Relaxed structures from a DFT study of CH adsorbed on N-terminated ε-TaN(10-11)

They can include metastable forms and reference structures, such as a clean host or a free molecule. Learned potentials proposed many of the starting structures, and made any amorphous part.

A slab (CHN48Ta48), relaxed in rev-vdW-DF2 with the first 56 atoms held:
98
Lattice="10.7408 0 0 0 10.4199 0 0 0 25" pbc="T T F"
N 3.712 1.023 6
N 9.083 3.628 6
N 3.712 6.233 6
N 9.083 8.838 6
Ta 5.541 0 6.553
Ta 0.17 2.605 6.553
Ta 5.541 5.21 6.553
Ta 0.17 7.815 6.553
Ta 2.224 0 6.961
N 7.594 0.559 6.961
Ta 7.594 2.605 6.961
N 2.224 3.164 6.961
Ta 2.224 5.21 6.961
N 7.594 5.769 6.961
Ta 7.594 7.815 6.961
N 2.224 8.374 6.961
Ta 9.648 0 7.369
Ta 4.277 2.605 7.369
Ta 9.648 5.21 7.369
Ta 4.277 7.815 7.369
N 0.735 1.023 7.922
N 6.106 3.628 7.922
N 0.735 6.233 7.922
N 6.106 8.838 7.922
N 5.292 1.023 8.447
N 10.662 3.628 8.447
N 5.292 6.233 8.447
N 10.662 8.838 8.447
Ta 7.12 0 9
Ta 1.75 2.605 9
Ta 7.12 5.21 9
Ta 1.75 7.815 9
Ta 3.803 0 9.408
N 9.174 0.559 9.408
Ta 9.174 2.605 9.408
N 3.803 3.164 9.408
Ta 3.803 5.21 9.408
N 9.174 5.769 9.408
Ta 9.174 7.815 9.408
N 3.803 8.374 9.408
Ta 0.486 0 9.816
Ta 5.857 2.605 9.816
Ta 0.486 5.21 9.816
Ta 5.857 7.815 9.816
N 2.315 1.023 10.369
N 7.685 3.628 10.369
N 2.315 6.233 10.369
N 7.685 8.838 10.369
N 6.872 1.023 10.894
N 1.501 3.628 10.894
N 6.872 6.233 10.894
N 1.501 8.838 10.894
Ta 8.7 0 11.447
Ta 3.33 2.605 11.447
Ta 8.7 5.21 11.447
Ta 3.33 7.815 11.447
Ta 0.016 7.809 11.848
N 0.015 0.562 11.864
Ta 0.013 2.6 11.853
N 5.378 3.152 11.871
Ta 5.388 5.195 11.862
N 0.008 5.768 11.855
N 5.38 8.359 11.863
Ta 5.395 10.401 11.858
Ta 2.071 0.003 12.275
Ta 7.43 2.597 12.274
Ta 2.064 5.229 12.251
Ta 7.434 7.809 12.265
N 3.917 1.02 12.82
N 9.276 3.627 12.804
N 3.893 6.234 12.798
N 9.272 8.839 12.796
N 3.036 3.639 13.246
N 8.418 0.998 13.342
N 8.415 6.214 13.332
N 3.048 8.815 13.332
Ta 10.356 0.042 13.937
Ta 10.352 5.222 13.941
Ta 4.966 7.793 13.936
Ta 4.941 2.586 13.966
N 6.972 3.188 14.326
Ta 6.865 5.208 14.264
N 1.62 5.817 14.306
Ta 1.482 7.824 14.262
N 6.997 8.371 14.324
Ta 6.877 10.386 14.259
N 1.663 0.609 14.357
Ta 1.609 2.645 14.401
Ta 9.114 2.643 14.608
Ta 9.097 7.85 14.593
Ta 3.731 10.395 14.616
Ta 3.635 5.143 14.655
N 5.386 0.918 15.152
N 0.011 3.592 15.17
N 5.337 6.117 15.151
N 10.739 8.801 15.16
C 3.439 3.191 15.589
H 3.636 2.9 16.635

A slab (CHN48Ta48), relaxed in rev-vdW-DF2 with the first 56 atoms held:
98
Lattice="10.7408 0 0 0 10.4199 0 0 0 25" pbc="T T F"
N 3.712 1.023 6
N 9.083 3.628 6
N 3.712 6.233 6
N 9.083 8.838 6
Ta 5.541 0 6.553
Ta 0.17 2.605 6.553
Ta 5.541 5.21 6.553
Ta 0.17 7.815 6.553
Ta 2.224 0 6.961
N 7.594 0.559 6.961
Ta 7.594 2.605 6.961
N 2.224 3.164 6.961
Ta 2.224 5.21 6.961
N 7.594 5.769 6.961
Ta 7.594 7.815 6.961
N 2.224 8.374 6.961
Ta 9.648 0 7.369
Ta 4.277 2.605 7.369
Ta 9.648 5.21 7.369
Ta 4.277 7.815 7.369
N 0.735 1.023 7.922
N 6.106 3.628 7.922
N 0.735 6.233 7.922
N 6.106 8.838 7.922
N 5.292 1.023 8.447
N 10.662 3.628 8.447
N 5.292 6.233 8.447
N 10.662 8.838 8.447
Ta 7.12 0 9
Ta 1.75 2.605 9
Ta 7.12 5.21 9
Ta 1.75 7.815 9
Ta 3.803 0 9.408
N 9.174 0.559 9.408
Ta 9.174 2.605 9.408
N 3.803 3.164 9.408
Ta 3.803 5.21 9.408
N 9.174 5.769 9.408
Ta 9.174 7.815 9.408
N 3.803 8.374 9.408
Ta 0.486 0 9.816
Ta 5.857 2.605 9.816
Ta 0.486 5.21 9.816
Ta 5.857 7.815 9.816
N 2.315 1.023 10.369
N 7.685 3.628 10.369
N 2.315 6.233 10.369
N 7.685 8.838 10.369
N 6.872 1.023 10.894
N 1.501 3.628 10.894
N 6.872 6.233 10.894
N 1.501 8.838 10.894
Ta 8.7 0 11.447
Ta 3.33 2.605 11.447
Ta 8.7 5.21 11.447
Ta 3.33 7.815 11.447
Ta 0.022 2.59 11.85
N 5.38 8.371 11.835
N 0.011 0.549 11.856
N 5.382 3.16 11.859
Ta 5.392 5.201 11.857
N 0.01 5.766 11.857
Ta 0.017 7.809 11.858
Ta 5.39 10.407 11.851
Ta 7.442 2.606 12.261
Ta 2.07 5.207 12.263
Ta 7.436 7.81 12.265
Ta 2.063 10.418 12.271
N 3.901 1.022 12.796
N 9.278 3.626 12.789
N 3.914 6.243 12.808
N 9.268 8.839 12.796
N 8.413 1.008 13.337
N 3.018 3.58 13.351
N 8.401 6.195 13.353
N 3.031 8.807 13.369
Ta 10.348 0.019 13.932
Ta 4.983 2.643 13.934
Ta 10.34 5.239 13.93
Ta 5.006 7.882 13.919
Ta 6.871 0.008 14.272
N 1.629 0.583 14.327
Ta 1.475 2.589 14.27
N 7.01 3.22 14.306
Ta 6.843 5.221 14.295
N 1.618 5.825 14.295
Ta 1.468 7.82 14.28
N 7.01 8.414 14.325
Ta 3.746 0.049 14.586
Ta 9.097 2.652 14.592
Ta 3.704 5.252 14.589
Ta 9.098 7.85 14.596
N 5.385 1.001 15.159
N 0.002 3.605 15.153
N 10.728 8.806 15.173
N 5.449 6.289 15.3
C 4.252 6.809 15.882
H 4.289 7.289 16.864
